Relaxed point defects in H2C5Si5 (P-3m1)

Each is one defect in a periodic cell, named by the atoms that it adds and removes. Nearby atoms may have rearranged, and its site needn't be the most stable one. Unless it was free, the lattice is the bulk crystal's, which may come from another functional.

Si in place of one C atom (C89H36Si91, charge +1, atomic moments summing to 0.4 μB), loosely relaxed in r2SCAN+rVV10:
216
Lattice="9.2417 0 0 4.6209 8.0036 0 0 0 29.9141" pbc="T T T"
H 3.073 1.772 0.87
H 6.154 1.773 0.872
H 9.232 1.771 0.87
H 4.615 4.439 0.872
H 7.691 4.438 0.871
H 10.774 4.442 0.873
H 6.153 7.105 0.87
H 9.235 7.105 0.873
H 12.313 7.106 0.874
C 3.07 1.769 1.975
C 6.15 1.769 1.977
C 9.23 1.769 1.976
C 4.61 4.437 1.977
C 7.69 4.436 1.977
C 10.771 4.437 1.979
C 6.15 7.104 1.976
C 9.231 7.104 1.979
C 12.311 7.104 1.979
Si 1.532 0.882 2.558
Si 4.613 0.882 2.561
Si 7.693 0.882 2.561
Si 3.073 3.55 2.56
Si 6.153 3.55 2.562
Si 9.233 3.55 2.561
Si 4.613 6.217 2.561
Si 7.693 6.217 2.561
Si 10.774 6.218 2.564
C 1.533 0.883 4.45
C 4.614 0.883 4.452
C 7.693 0.883 4.453
C 3.073 3.551 4.452
C 6.154 3.551 4.455
C 9.233 3.551 4.452
C 4.614 6.218 4.453
C 7.694 6.218 4.452
C 10.774 6.218 4.456
Si 4.615 2.664 5.075
Si 7.696 2.664 5.076
Si 10.777 2.664 5.07
Si 6.156 5.331 5.076
Si 9.236 5.331 5.078
Si 12.318 5.331 5.078
Si 7.697 7.999 5.07
Si 10.777 8 5.078
Si 13.857 7.999 5.071
C 4.619 2.665 6.97
C 7.695 2.666 6.972
C 10.778 2.666 6.964
C 3.077 5.332 6.972
C 6.158 5.33 6.972
C 9.237 5.332 6.971
C 7.699 7.999 6.964
C 10.778 8.001 6.972
C 13.858 8 6.966
Si 3.079 1.778 7.568
Si 6.159 1.777 7.597
Si 9.24 1.779 7.57
Si 4.619 4.445 7.597
Si 7.7 4.445 7.599
Si 10.78 4.447 7.592
Si 6.161 7.113 7.57
Si 9.242 7.111 7.592
Si 12.319 7.112 7.592
C 3.085 1.781 9.478
C 6.161 1.78 9.491
C 9.238 1.784 9.482
C 4.622 4.445 9.491
C 7.7 4.445 9.493
C 10.782 4.445 9.483
C 6.163 7.108 9.483
C 9.24 7.114 9.482
C 12.325 7.116 9.482
Si 1.543 0.891 9.964
Si 4.62 0.887 10.114
Si 7.706 0.888 10.115
Si 3.078 3.559 10.115
Si 6.163 3.559 10.138
Si 9.247 3.56 10.119
Si 4.622 6.229 10.116
Si 7.707 6.229 10.12
Si 10.785 6.227 10.111
C 4.625 0.882 11.986
C 7.705 0.886 11.986
C 3.076 3.567 11.988
C 9.25 3.569 11.999
C 4.618 6.231 11.988
C 7.714 6.228 11.999
C 10.787 6.229 12.012
C 6.166 3.561 12.068
Si 6.162 1.745 12.626
Si 10.784 4.442 12.612
Si 4.593 4.464 12.628
Si 7.731 4.464 12.638
Si 9.239 7.119 12.611
Si 12.33 7.119 12.608
Si 3.383 1.954 12.893
Si 8.935 1.96 12.896
Si 6.164 6.756 12.896
Si 1.537 0.886 13.741
H 6.16 1.608 14.097
H 4.115 2.373 14.116
H 8.195 2.37 14.116
H 10.789 4.419 14.099
H 4.472 4.53 14.099
H 7.851 4.532 14.108
H 6.153 5.91 14.115
H 9.221 7.135 14.099
H 12.347 7.13 14.095
H 1.541 0.89 15.59
H 4.628 0.867 15.804
H 7.693 0.867 15.803
H 3.065 3.576 15.804
H 6.16 3.557 15.793
H 9.255 3.577 15.804
H 4.597 6.228 15.803
H 7.725 6.226 15.804
H 10.782 6.225 15.812
Si 1.537 0.887 17.338
Si 4.628 0.877 17.29
Si 7.688 0.878 17.289
Si 3.074 3.569 17.29
Si 6.158 3.554 17.284
Si 9.241 3.569 17.29
Si 4.605 6.218 17.289
Si 7.712 6.217 17.29
Si 10.779 6.223 17.3
C 3.072 1.772 17.875
C 6.155 1.775 17.902
C 9.239 1.773 17.874
C 4.616 4.441 17.902
C 7.694 4.441 17.902
C 10.776 4.443 17.911
C 6.156 7.113 17.873
C 9.237 7.109 17.912
C 12.316 7.109 17.911
Si 3.079 1.778 19.802
Si 6.159 1.779 19.8
Si 9.239 1.778 19.802
Si 4.621 4.444 19.8
Si 7.697 4.444 19.801
Si 10.78 4.447 19.806
Si 6.159 7.112 19.802
Si 9.241 7.112 19.806
Si 12.319 7.112 19.806
C 1.541 0.89 20.419
C 4.62 0.892 20.424
C 7.703 0.892 20.424
C 3.082 3.556 20.424
C 6.161 3.558 20.429
C 9.241 3.556 20.424
C 4.624 6.226 20.424
C 7.7 6.226 20.424
C 10.783 6.226 20.434
Si 1.543 0.892 22.319
Si 4.623 0.893 22.32
Si 7.705 0.893 22.321
Si 3.084 3.558 22.32
Si 6.164 3.559 22.321
Si 9.243 3.559 22.32
Si 4.625 6.227 22.32
Si 7.703 6.227 22.32
Si 10.785 6.227 22.323
C 0.006 0.005 22.938
C 3.085 0.005 22.938
C 6.166 0.006 22.938
C 1.545 2.672 22.937
C 4.626 2.672 22.941
C 7.707 2.672 22.941
C 3.087 5.34 22.938
C 6.166 5.34 22.941
C 9.246 5.34 22.939
Si 0.007 0.006 24.831
Si 3.087 0.006 24.831
Si 6.168 0.006 24.831
Si 1.547 2.673 24.831
Si 4.627 2.674 24.832
Si 7.708 2.674 24.832
Si 3.088 5.341 24.831
Si 6.168 5.341 24.832
Si 9.248 5.341 24.831
C 3.089 1.786 25.455
C 6.17 1.786 25.455
C 9.251 1.786 25.455
C 4.63 4.454 25.455
C 7.711 4.454 25.455
C 10.791 4.454 25.454
C 6.17 7.122 25.455
C 9.25 7.122 25.454
C 12.332 7.122 25.454
Si 3.091 1.787 27.345
Si 6.171 1.787 27.345
Si 9.251 1.787 27.345
Si 4.631 4.455 27.345
Si 7.711 4.455 27.345
Si 10.792 4.455 27.344
Si 6.171 7.123 27.345
Si 9.252 7.123 27.344
Si 12.332 7.123 27.344
C 1.553 0.9 27.929
C 4.633 0.9 27.93
C 7.714 0.9 27.93
C 3.093 3.568 27.93
C 6.174 3.568 27.931
C 9.254 3.568 27.93
C 4.633 6.236 27.93
C 7.714 6.236 27.93
C 10.794 6.236 27.929
H 1.55 0.898 29.035
H 4.63 0.896 29.035
H 7.712 0.896 29.035
H 3.089 3.566 29.035
H 6.171 3.566 29.036
H 9.253 3.566 29.035
H 4.629 6.235 29.035
H 7.712 6.235 29.035
H 10.792 6.234 29.035

Si in place of one H atom (C90H35Si91, charge +1), relaxed in r2SCAN+rVV10:
216
Lattice="9.2417 0 0 4.6209 8.0036 0 0 0 29.9141" pbc="T T T"
H 3.092 1.775 0.825
H 6.178 1.775 0.825
H 9.256 1.775 0.827
H 4.635 4.449 0.825
H 7.717 4.446 0.824
H 10.794 4.446 0.824
H 6.173 7.111 0.829
H 9.256 7.109 0.825
H 12.338 7.111 0.828
C 3.092 1.773 1.93
C 6.173 1.773 1.929
C 9.253 1.773 1.932
C 4.632 4.441 1.93
C 7.713 4.441 1.929
C 10.793 4.441 1.929
C 6.172 7.108 1.933
C 9.253 7.108 1.93
C 12.334 7.108 1.933
Si 1.554 0.886 2.515
Si 4.635 0.885 2.511
Si 7.715 0.886 2.515
Si 3.094 3.554 2.511
Si 6.176 3.554 2.511
Si 9.256 3.554 2.513
Si 4.635 6.221 2.517
Si 7.716 6.221 2.514
Si 10.796 6.221 2.514
C 1.555 0.884 4.406
C 4.635 0.884 4.401
C 7.716 0.885 4.406
C 3.094 3.552 4.401
C 6.176 3.553 4.401
C 9.256 3.553 4.404
C 4.636 6.219 4.408
C 7.717 6.219 4.405
C 10.796 6.22 4.405
Si 1.557 2.666 5.025
Si 4.638 2.665 5.02
Si 7.718 2.666 5.025
Si 3.095 5.331 5.027
Si 6.18 5.331 5.028
Si 9.259 5.332 5.029
Si 4.638 8 5.027
Si 7.719 8 5.025
Si 10.797 8 5.025
C 1.559 2.664 6.918
C 4.638 2.663 6.91
C 7.719 2.664 6.919
C 3.096 5.327 6.922
C 6.182 5.327 6.923
C 9.26 5.329 6.924
C 4.639 7.998 6.922
C 7.721 7.998 6.919
C 10.798 7.998 6.919
Si 3.103 1.777 7.531
Si 6.178 1.777 7.53
Si 9.262 1.778 7.532
Si 4.641 4.439 7.534
Si 7.726 4.44 7.547
Si 10.798 4.44 7.546
Si 6.184 7.109 7.534
Si 9.262 7.109 7.54
Si 12.34 7.108 7.533
C 3.105 1.776 9.422
C 6.178 1.776 9.42
C 9.263 1.773 9.424
C 4.642 4.437 9.426
C 6.185 7.106 9.43
C 9.262 7.106 9.441
C 12.34 7.106 9.429
C 7.728 4.436 9.452
C 10.798 4.435 9.451
Si 1.566 0.892 10.032
Si 4.644 0.886 10.05
Si 7.721 0.892 10.028
Si 4.644 6.215 10.032
Si 9.265 3.535 10.087
Si 3.105 3.552 10.057
Si 6.183 3.551 10.057
Si 7.726 6.217 10.062
Si 10.803 6.216 10.061
C 1.577 0.887 11.921
C 4.646 0.884 11.949
C 7.713 0.886 11.914
C 4.646 6.217 11.937
C 9.266 3.522 12.029
C 3.108 3.551 11.956
C 6.184 3.551 11.955
C 7.73 6.212 11.987
C 10.803 6.211 11.983
Si 6.179 1.77 12.549
Si 6.18 7.121 12.485
Si 12.346 7.119 12.477
Si 9.262 1.701 12.614
Si 3.108 1.771 12.552
Si 4.644 4.433 12.564
Si 7.713 4.424 12.601
Si 10.816 4.424 12.6
Si 9.264 7.119 12.585
H 6.21 1.745 14.041
H 3.076 1.75 14.043
H 6 7.257 14.035
H 12.511 7.258 14.031
H 7.67 4.433 14.088
H 10.852 4.437 14.087
H 4.64 4.46 14.052
H 9.264 7.134 14.072
Si 9.239 0.445 14.861
H 7.702 6.23 15.845
H 10.729 6.226 15.843
H 4.591 0.916 15.87
H 1.648 1.13 15.858
H 7.564 1.141 15.852
H 3.08 3.558 15.873
H 6.109 3.563 15.87
H 9.219 3.559 15.856
H 4.615 5.987 15.858
Si 9.215 3.582 17.35
Si 4.597 6.204 17.33
Si 7.682 6.236 17.337
Si 10.746 6.236 17.335
Si 1.53 0.928 17.386
Si 4.593 0.904 17.36
Si 7.659 0.931 17.383
Si 3.062 3.571 17.362
Si 6.123 3.572 17.36
C 9.213 1.796 17.947
C 6.129 7.134 17.911
C 12.297 7.133 17.904
C 3.064 1.796 17.983
C 6.119 1.794 17.979
C 4.589 4.447 17.993
C 7.668 4.457 17.953
C 10.754 4.459 17.954
C 9.212 7.125 17.956
Si 6.131 7.125 19.842
Si 12.296 7.125 19.84
Si 3.058 1.791 19.875
Si 6.127 1.79 19.873
Si 9.213 1.791 19.862
Si 4.591 4.451 19.87
Si 7.67 4.456 19.855
Si 10.755 4.457 19.855
Si 9.213 7.123 19.854
C 1.513 0.899 20.476
C 4.594 0.896 20.492
C 7.676 0.899 20.475
C 3.051 3.569 20.493
C 6.136 3.568 20.49
C 9.215 3.569 20.477
C 4.594 6.239 20.47
C 7.672 6.238 20.472
C 10.759 6.238 20.471
Si 1.513 0.896 22.374
Si 4.595 0.896 22.381
Si 7.676 0.896 22.374
Si 3.053 3.566 22.38
Si 6.136 3.565 22.379
Si 9.215 3.565 22.372
Si 4.594 6.237 22.37
Si 7.673 6.235 22.369
Si 10.759 6.235 22.368
C 3.055 0.009 22.994
C 6.139 0.009 22.994
C 9.218 0.01 22.994
C 4.597 2.677 22.997
C 7.679 2.676 22.993
C 10.756 2.677 22.994
C 6.136 5.347 22.991
C 9.218 5.347 22.986
C 12.299 5.348 22.992
Si 3.057 0.007 24.885
Si 6.139 0.007 24.886
Si 9.219 0.008 24.886
Si 4.598 2.675 24.887
Si 7.679 2.674 24.885
Si 10.758 2.674 24.885
Si 6.137 5.345 24.883
Si 9.219 5.345 24.88
Si 12.3 5.345 24.884
C 3.059 1.788 25.509
C 6.141 1.788 25.51
C 9.221 1.787 25.51
C 4.6 4.456 25.508
C 7.681 4.456 25.504
C 10.761 4.456 25.505
C 6.14 7.124 25.509
C 9.221 7.124 25.507
C 12.302 7.124 25.51
Si 3.06 1.787 27.398
Si 6.141 1.786 27.398
Si 9.222 1.787 27.399
Si 4.601 4.455 27.397
Si 7.681 4.455 27.394
Si 10.762 4.455 27.395
Si 6.141 7.123 27.398
Si 9.222 7.123 27.396
Si 12.302 7.123 27.398
C 1.523 0.899 27.984
C 4.603 0.899 27.983
C 7.684 0.9 27.984
C 3.062 3.568 27.981
C 6.144 3.568 27.981
C 9.224 3.568 27.98
C 4.603 6.235 27.984
C 7.684 6.235 27.981
C 10.764 6.235 27.981
H 1.52 0.895 29.089
H 4.6 0.894 29.087
H 7.681 0.896 29.089
H 3.058 3.566 29.086
H 6.143 3.566 29.086
H 9.221 3.568 29.085
H 4.601 6.232 29.088
H 7.682 6.23 29.086
H 10.76 6.231 29.086

Si in place of one H atom (C90H35Si91, charge +3), loosely relaxed in r2SCAN+rVV10:
216
Lattice="9.2417 0 0 4.6209 8.0036 0 0 0 29.9141" pbc="T T T"
H 3.117 1.799 0.824
H 6.201 1.799 0.824
H 9.281 1.8 0.826
H 4.659 4.472 0.823
H 7.742 4.47 0.824
H 10.819 4.471 0.823
H 6.199 7.137 0.826
H 9.28 7.135 0.824
H 12.361 7.136 0.826
C 3.118 1.799 1.929
C 6.198 1.799 1.929
C 9.279 1.799 1.931
C 4.658 4.468 1.928
C 7.739 4.468 1.929
C 10.819 4.468 1.928
C 6.198 7.135 1.932
C 9.279 7.135 1.929
C 12.359 7.135 1.931
Si 1.58 0.913 2.509
Si 4.661 0.912 2.506
Si 7.741 0.913 2.507
Si 3.12 3.581 2.505
Si 6.201 3.581 2.505
Si 9.282 3.581 2.507
Si 4.661 6.248 2.508
Si 7.741 6.248 2.508
Si 10.821 6.248 2.507
C 1.582 0.914 4.406
C 4.662 0.914 4.403
C 7.742 0.914 4.404
C 3.121 3.582 4.402
C 6.202 3.582 4.402
C 9.283 3.582 4.404
C 4.662 6.248 4.406
C 7.743 6.249 4.405
C 10.822 6.249 4.405
Si 0.043 0.026 5.013
Si 3.125 0.026 5.015
Si 6.204 0.026 5.013
Si 1.584 2.696 5.014
Si 4.663 2.695 5.011
Si 7.744 2.696 5.013
Si 3.123 5.361 5.014
Si 6.205 5.361 5.015
Si 9.285 5.362 5.017
C 0.046 0.027 6.921
C 3.128 0.027 6.922
C 6.205 0.028 6.92
C 1.587 2.697 6.92
C 4.664 2.696 6.914
C 7.745 2.697 6.918
C 3.125 5.36 6.922
C 6.207 5.361 6.921
C 9.287 5.363 6.924
Si 3.129 1.809 7.521
Si 6.205 1.812 7.515
Si 9.29 1.812 7.512
Si 4.669 4.473 7.52
Si 7.75 4.476 7.529
Si 10.827 4.476 7.527
Si 6.212 7.142 7.518
Si 9.289 7.143 7.526
Si 12.368 7.141 7.511
C 3.132 1.812 9.43
C 6.203 1.815 9.425
C 9.293 1.815 9.426
C 4.671 4.472 9.432
C 7.754 4.477 9.445
C 10.83 4.475 9.449
C 6.217 7.144 9.432
C 9.291 7.146 9.444
C 12.372 7.142 9.436
Si 1.597 0.925 10.02
Si 4.669 0.924 10.048
Si 7.747 0.938 9.982
Si 6.214 3.592 10.049
Si 4.688 6.247 10.006
Si 10.824 6.252 10.028
Si 3.134 3.587 10.052
Si 9.291 3.59 10.052
Si 7.757 6.255 10.054
C 1.599 0.925 11.938
C 7.742 0.936 11.914
C 4.672 0.925 11.963
C 3.136 3.59 11.963
C 6.216 3.592 11.961
C 9.295 3.59 12
C 4.692 6.25 11.952
C 7.763 6.257 11.975
C 10.835 6.256 12
Si 12.389 7.15 12.257
Si 6.196 1.819 12.547
Si 9.295 1.799 12.473
Si 6.226 7.154 12.526
Si 3.134 1.815 12.564
Si 4.672 4.46 12.573
Si 7.741 4.479 12.591
Si 10.851 4.461 12.598
Si 9.284 7.163 12.59
H 6.272 1.773 14.044
H 6.135 7.213 14.033
H 3.088 1.79 14.059
H 4.67 4.494 14.062
H 7.728 4.473 14.081
H 10.847 4.465 14.086
H 9.284 7.158 14.079
H 12.991 7.542 14.256
Si 9.008 0.881 14.704
H 0.927 0.692 15.745
H 4.576 0.85 15.826
H 7.882 1.119 15.8
H 3.027 3.543 15.834
H 6.105 3.533 15.839
H 7.635 6.204 15.846
H 10.742 6.205 15.837
H 9.198 3.421 15.87
H 4.603 6.173 15.865
Si 4.562 0.832 17.312
Si 3.016 3.54 17.321
Si 6.103 3.54 17.327
Si 7.66 6.185 17.334
Si 10.713 6.191 17.328
Si 9.187 3.543 17.367
Si 4.567 6.163 17.354
Si 1.462 0.838 17.617
Si 7.647 0.864 17.574
C 3.013 1.74 17.909
C 6.091 1.749 17.927
C 10.724 4.417 17.948
C 9.183 7.078 17.947
C 12.268 7.075 17.931
C 9.178 1.764 18.012
C 4.556 4.397 17.956
C 7.64 4.411 17.951
C 6.101 7.056 17.957
Si 3.025 1.751 19.879
Si 6.095 1.754 19.88
Si 9.181 1.765 19.942
Si 4.561 4.407 19.862
Si 7.642 4.416 19.866
Si 10.725 4.418 19.863
Si 6.105 7.066 19.899
Si 9.184 7.08 19.857
Si 12.265 7.075 19.886
C 1.486 0.856 20.482
C 4.563 0.859 20.464
C 7.64 0.859 20.481
C 3.022 3.525 20.47
C 6.105 3.527 20.474
C 9.186 3.54 20.491
C 4.563 6.189 20.476
C 7.649 6.194 20.479
C 10.726 6.196 20.473
Si 1.49 0.861 22.406
Si 4.566 0.863 22.389
Si 7.644 0.862 22.403
Si 3.027 3.527 22.388
Si 6.107 3.529 22.39
Si 9.188 3.536 22.401
Si 4.567 6.194 22.394
Si 7.65 6.196 22.392
Si 10.729 6.197 22.389
C 4.57 2.642 22.99
C 7.65 2.644 22.994
C 10.731 2.643 22.995
C 6.111 5.31 22.991
C 9.192 5.314 22.996
C 12.27 5.308 22.989
C 7.653 7.977 22.993
C 10.728 7.978 22.991
C 13.811 7.976 22.992
Si 4.572 2.644 24.899
Si 7.652 2.644 24.902
Si 10.733 2.644 24.903
Si 6.112 5.311 24.899
Si 9.193 5.313 24.902
Si 12.273 5.31 24.899
Si 7.654 7.98 24.902
Si 10.731 7.98 24.9
Si 13.813 7.979 24.902
C 3.035 1.757 25.509
C 6.114 1.757 25.509
C 9.195 1.756 25.509
C 4.574 4.424 25.507
C 7.655 4.425 25.509
C 10.736 4.425 25.51
C 6.115 7.092 25.508
C 9.195 7.093 25.511
C 12.275 7.092 25.507
Si 3.036 1.757 27.408
Si 6.116 1.757 27.408
Si 9.197 1.757 27.408
Si 4.576 4.425 27.406
Si 7.656 4.425 27.408
Si 10.737 4.425 27.408
Si 6.116 7.093 27.407
Si 9.197 7.094 27.41
Si 12.277 7.093 27.406
C 1.498 0.87 27.983
C 4.578 0.871 27.985
C 7.659 0.87 27.982
C 3.039 3.538 27.983
C 6.119 3.538 27.983
C 9.199 3.538 27.983
C 4.578 6.206 27.981
C 7.659 6.206 27.984
C 10.74 6.206 27.983
H 1.497 0.868 29.088
H 4.577 0.871 29.09
H 7.657 0.867 29.087
H 3.038 3.537 29.088
H 6.116 3.537 29.088
H 9.198 3.536 29.088
H 4.576 6.205 29.086
H 7.655 6.205 29.089
H 10.741 6.205 29.088

Si in place of one H atom (C90H35Si91, charge -1), loosely relaxed in r2SCAN+rVV10:
216
Lattice="9.2417 0 0 4.6209 8.0036 0 0 0 29.9141" pbc="T T T"
H 3.15 1.682 0.878
H 6.228 1.682 0.878
H 9.309 1.681 0.876
H 4.689 4.348 0.879
H 7.768 4.348 0.877
H 10.852 4.348 0.877
H 6.228 7.015 0.877
H 9.31 7.017 0.877
H 12.392 7.015 0.878
C 3.147 1.677 1.982
C 6.227 1.677 1.982
C 9.308 1.677 1.98
C 4.687 4.344 1.984
C 7.767 4.345 1.982
C 10.849 4.345 1.982
C 6.227 7.012 1.982
C 9.308 7.012 1.982
C 12.389 7.012 1.982
Si 1.609 0.789 2.571
Si 4.69 0.789 2.574
Si 7.771 0.789 2.571
Si 3.15 3.457 2.574
Si 6.23 3.457 2.574
Si 9.311 3.457 2.571
Si 4.69 6.125 2.574
Si 7.771 6.125 2.573
Si 10.851 6.125 2.573
C 1.61 0.787 4.453
C 4.692 0.787 4.456
C 7.773 0.787 4.454
C 3.151 3.455 4.456
C 6.232 3.455 4.457
C 9.312 3.454 4.453
C 4.692 6.123 4.457
C 7.772 6.123 4.455
C 10.853 6.123 4.456
Si 1.612 2.566 5.088
Si 4.694 2.568 5.09
Si 7.775 2.567 5.089
Si 3.153 5.235 5.09
Si 6.235 5.235 5.091
Si 9.315 5.234 5.087
Si 4.694 7.903 5.09
Si 7.773 7.903 5.087
Si 10.856 7.904 5.088
C 1.612 2.562 6.967
C 4.694 2.565 6.971
C 7.776 2.563 6.969
C 3.153 5.233 6.971
C 6.236 5.233 6.972
C 9.315 5.232 6.966
C 4.694 7.901 6.97
C 7.773 7.9 6.966
C 10.856 7.901 6.967
Si 3.154 1.676 7.601
Si 6.238 1.677 7.603
Si 9.317 1.676 7.608
Si 4.697 4.346 7.604
Si 7.78 4.342 7.604
Si 10.855 4.341 7.601
Si 6.235 7.014 7.606
Si 9.317 7.014 7.595
Si 12.398 7.013 7.604
C 3.153 1.675 9.478
C 6.239 1.675 9.48
C 9.316 1.669 9.489
C 4.697 4.345 9.484
C 7.781 4.337 9.481
C 10.855 4.335 9.476
C 6.235 7.011 9.485
C 9.317 7.013 9.466
C 12.398 7.01 9.483
Si 1.615 0.787 10.139
Si 4.696 0.787 10.111
Si 7.78 0.785 10.135
Si 9.32 3.444 10.141
Si 3.157 3.455 10.116
Si 6.24 3.455 10.122
Si 4.698 6.125 10.131
Si 7.783 6.12 10.112
Si 10.852 6.117 10.108
C 1.618 0.782 12.029
C 4.695 0.787 11.993
C 7.767 0.775 12.022
C 9.319 3.427 12.037
C 3.156 3.455 12
C 6.24 3.456 12.009
C 4.698 6.126 12.026
C 7.784 6.115 11.983
C 10.847 6.111 11.978
Si 3.155 1.673 12.613
Si 6.231 1.672 12.621
Si 4.694 4.339 12.623
Si 7.782 4.341 12.633
Si 10.849 4.34 12.618
Si 6.247 7.002 12.649
Si 9.314 7.003 12.599
Si 12.381 6.996 12.632
Si 9.305 1.635 12.758
H 3.167 1.687 14.099
H 6.199 1.661 14.105
H 4.679 4.316 14.105
H 7.752 4.378 14.116
H 10.872 4.367 14.102
H 6.347 6.895 14.116
H 12.26 6.913 14.105
H 9.318 7.011 14.085
Si 9.056 0.911 14.99
H 4.464 1.074 15.789
H 1.416 1.256 15.772
H 3.021 3.678 15.823
H 6.101 3.707 15.806
H 9.206 3.737 15.829
H 4.582 6.162 15.785
H 10.723 6.207 15.788
H 7.666 6.324 15.788
H 6.604 0.463 15.929
Si 7.592 0.956 17.021
Si 4.576 1.024 17.264
Si 1.437 1.051 17.343
Si 3.018 3.681 17.309
Si 6.102 3.671 17.294
Si 9.179 3.683 17.309
Si 4.555 6.318 17.258
Si 10.74 6.339 17.263
Si 7.653 6.35 17.271
C 3.009 1.893 17.904
C 6.112 1.903 17.884
C 9.144 1.909 17.911
C 4.561 4.551 17.922
C 7.631 4.579 17.908
C 10.719 4.564 17.926
C 6.093 7.247 17.851
C 9.192 7.239 17.874
C 12.279 7.223 17.865
Si 12.269 7.24 19.747
Si 3.016 1.895 19.791
Si 6.11 1.897 19.756
Si 9.163 1.903 19.781
Si 4.56 4.559 19.794
Si 7.636 4.568 19.791
Si 10.719 4.565 19.797
Si 6.094 7.237 19.769
Si 9.188 7.237 19.767
C 1.473 1.008 20.421
C 4.566 1.011 20.414
C 7.638 1.005 20.421
C 3.019 3.673 20.434
C 6.103 3.672 20.43
C 9.176 3.682 20.436
C 4.562 6.346 20.416
C 7.641 6.354 20.41
C 10.728 6.352 20.416
Si 1.475 1.006 22.299
Si 4.562 1.007 22.294
Si 7.638 1.005 22.294
Si 3.018 3.673 22.306
Si 6.101 3.672 22.301
Si 9.177 3.676 22.305
Si 4.56 6.344 22.293
Si 7.639 6.347 22.293
Si 10.723 6.347 22.293
C 3.022 0.121 22.931
C 6.101 0.12 22.934
C 9.18 0.118 22.934
C 4.562 2.786 22.936
C 7.641 2.784 22.937
C 10.721 2.786 22.937
C 6.103 5.456 22.931
C 9.182 5.459 22.931
C 12.264 5.456 22.931
Si 3.021 0.117 24.811
Si 6.102 0.117 24.812
Si 9.182 0.116 24.811
Si 4.562 2.783 24.813
Si 7.642 2.782 24.813
Si 10.722 2.783 24.814
Si 6.103 5.453 24.809
Si 9.182 5.454 24.81
Si 12.263 5.453 24.81
C 3.024 1.896 25.448
C 6.104 1.896 25.449
C 9.185 1.896 25.449
C 4.564 4.565 25.445
C 7.645 4.564 25.445
C 10.725 4.565 25.445
C 6.104 7.232 25.446
C 9.184 7.233 25.447
C 12.265 7.232 25.447
Si 3.026 1.895 27.329
Si 6.107 1.895 27.329
Si 9.187 1.894 27.33
Si 4.566 4.563 27.326
Si 7.647 4.563 27.326
Si 10.727 4.563 27.326
Si 6.107 7.231 27.327
Si 9.187 7.231 27.327
Si 12.268 7.231 27.328
C 1.488 1.007 27.922
C 4.569 1.007 27.922
C 7.649 1.007 27.922
C 3.029 3.676 27.919
C 6.109 3.676 27.92
C 9.19 3.676 27.92
C 4.569 6.343 27.919
C 7.649 6.343 27.92
C 10.73 6.343 27.92
H 1.487 1 29.027
H 4.566 1.003 29.027
H 7.648 1.001 29.027
H 3.027 3.673 29.024
H 6.107 3.674 29.024
H 9.189 3.673 29.025
H 4.568 6.339 29.024
H 7.646 6.338 29.025
H 10.728 6.338 29.025
